Relaxed point defects in Cu2MgSiTe4 (I-42m)

Each is one defect in a periodic cell, named by the atoms that it adds and removes. Nearby atoms may have rearranged, and its site needn't be the most stable one. Unless it was free, the lattice is the bulk crystal's, which may come from another functional.

One interstitial H atom (Cu12HMg6Si6Te24, charge +1), loosely relaxed in HSE06:
49
Lattice="3.055 -9.1649 -5.8706 3.055 9.1649 -5.8706 9.1649 -3.055 5.8706" pbc="T T T"
Cu 6.115 -3.046 -8.8
H 8.229 0.356 -7.999
Te 7.507 -4.69 -7.417
Te 10.804 -1.459 -7.378
Te 4.694 -1.403 -7.425
Te 4.691 4.68 -7.43
Te 7.353 1.589 -7.221
Si 6.088 -6.105 -5.893
Mg 9.133 -3.086 -5.833
Si 6.001 -0.051 -5.764
Te 7.581 -7.436 -4.357
Te 13.613 -1.438 -4.359
Te 4.668 7.506 -4.39
Te 4.707 -4.683 -4.341
Te 10.832 -4.682 -4.32
Te 7.517 -1.393 -4.296
Te 4.661 1.436 -4.275
Te 10.835 1.378 -4.306
Te 7.49 4.7 -4.321
Cu 6.446 -9.395 -3.289
Cu 3.004 -6.08 -3.044
Cu 9.214 -6.071 -2.898
Cu 6.104 -3.054 -2.922
Cu 12.21 -3.033 -2.909
Cu 3.03 -0.014 -2.918
Cu 9.164 0.01 -2.908
Cu 6.11 3.061 -2.894
Te 10.577 -7.77 -1.562
Te 7.774 -4.437 -1.554
Te 1.633 1.647 -1.56
Te 10.564 4.448 -1.571
Te 4.462 -1.645 -1.548
Te 10.574 -1.631 -1.529
Te 7.755 1.647 -1.539
Si 9.172 -9.162 -0.017
Mg 12.2 -6.115 -0.009
Si 3.057 -3.07 -0.032
Si 9.172 -3.04 0.012
Mg 6.118 -0.002 -0.005
Mg 12.191 0.019 0.017
Si 9.164 3.064 0.001
Mg 6.256 -6.005 0.122
Te 10.576 -4.466 1.541
Te 7.75 -1.642 1.543
Te 10.57 1.668 1.557
Cu 9.174 -6.109 2.928
Cu 6.104 -3.064 2.915
Cu 9.169 -0.002 2.917
Mg 9.139 -3.05 5.81

One interstitial H atom (Cu12HMg6Si6Te24, atomic moments summing to 0.5 μB), relaxed in HSE06:
49
Lattice="3.055 -9.1649 -5.8706 3.055 9.1649 -5.8706 9.1649 -3.055 5.8706" pbc="T T T"
Cu 6.07 -3.066 -8.81
H 8.238 0.472 -7.91
Te 7.504 -4.7 -7.444
Te 4.63 -1.468 -7.435
Te 10.786 -1.458 -7.379
Te 4.69 4.701 -7.44
Te 7.41 1.817 -7.216
Si 6.082 -6.087 -5.903
Si 12.218 -0.017 -5.883
Mg 9.104 -3.088 -5.837
Si 6.067 -0.07 -5.822
Mg 3.103 3.041 -5.841
Te 7.556 -7.446 -4.365
Te 10.815 -4.698 -4.361
Te 4.713 -4.636 -4.379
Te 4.659 7.503 -4.36
Te 7.531 -1.479 -4.251
Te 13.614 -1.439 -4.344
Te 10.835 1.349 -4.289
Te 4.674 1.387 -4.278
Te 7.491 4.72 -4.31
Cu 6.37 -9.337 -3.217
Cu 3.01 -6.032 -3.098
Cu 9.207 -6.09 -2.923
Cu 6.12 -3.098 -2.869
Cu 12.204 -3.07 -2.931
Cu 3.037 -0.009 -2.907
Cu 9.163 -0.042 -2.908
Cu 6.099 3.045 -2.931
Te 10.564 -7.784 -1.56
Te 7.757 1.636 -1.576
Te 10.559 4.457 -1.569
Te 7.806 -4.467 -1.518
Te 4.47 -1.647 -1.537
Te 10.625 -1.631 -1.518
Te 1.619 1.638 -1.54
Mg 12.169 -6.11 -0.03
Si 3.049 -3.06 -0.023
Si 9.198 -3.026 0.006
Mg 6.116 0.017 -0.018
Si 9.158 3.042 -0.021
Mg 6.279 -6.004 0.143
Te 7.752 -1.634 1.531
Te 10.574 1.631 1.509
Te 10.571 -4.458 1.555
Cu 9.158 -6.103 2.922
Cu 6.107 -3.043 2.92
Cu 9.174 -0.002 2.92
Mg 9.137 -3.061 5.836

One interstitial H atom (Cu12HMg6Si6Te24, charge -1), relaxed in HSE06:
49
Lattice="3.055 -9.1649 -5.8706 3.055 9.1649 -5.8706 9.1649 -3.055 5.8706" pbc="T T T"
Cu 6.154 -3.025 -8.838
Te 7.515 -4.718 -7.441
Te 4.711 -1.417 -7.443
Te 10.875 -1.387 -7.431
Te 7.56 1.44 -7.384
Te 4.756 4.774 -7.436
Mg 9.2 -3.061 -5.954
Mg 3.051 -3.032 -5.861
Si 6.115 0.002 -5.902
Si 6.123 -6.103 -5.847
Mg 9.16 3.068 -5.743
Te 7.521 -1.451 -4.399
Te 4.659 1.404 -4.404
Te 7.568 -7.446 -4.29
Te 4.728 -4.659 -4.319
Te 10.763 -4.618 -4.293
Te 13.685 -1.381 -4.345
Te 10.891 1.437 -4.287
Te 7.535 4.785 -4.272
Te 4.735 7.581 -4.329
Cu 9.208 -0.065 -3.062
Cu 6.053 3.077 -3.055
Cu 6.168 -9.125 -2.919
Cu 3.093 -6.083 -2.923
Cu 6.117 -3.012 -2.883
Cu 12.271 -3.015 -2.944
Cu 3.088 -0.011 -2.912
Cu 9.154 -5.986 -2.845
Cu 12.165 3.174 -2.805
Cu 9.299 6.058 -2.829
Te 7.722 1.599 -1.795
Te 10.605 -7.73 -1.565
Te 10.576 -1.648 -1.563
Te 4.548 -1.557 -1.464
Te 1.667 1.579 -1.455
Te 7.707 -4.435 -1.439
Te 10.418 4.309 -1.349
Mg 12.238 0.046 -0.091
Mg 12.114 5.992 -0.074
Si 9.205 -9.128 0.002
Si 3.099 -2.995 0.012
Si 9.177 -3.017 0.045
Mg 6.267 0.15 0.044
Si 8.666 2.555 0.345
H 7.738 1.627 1.149
Te 10.578 -4.453 1.569
Te 7.798 -1.609 1.595
Te 10.661 1.585 1.568
Cu 9.283 -0.024 3.013
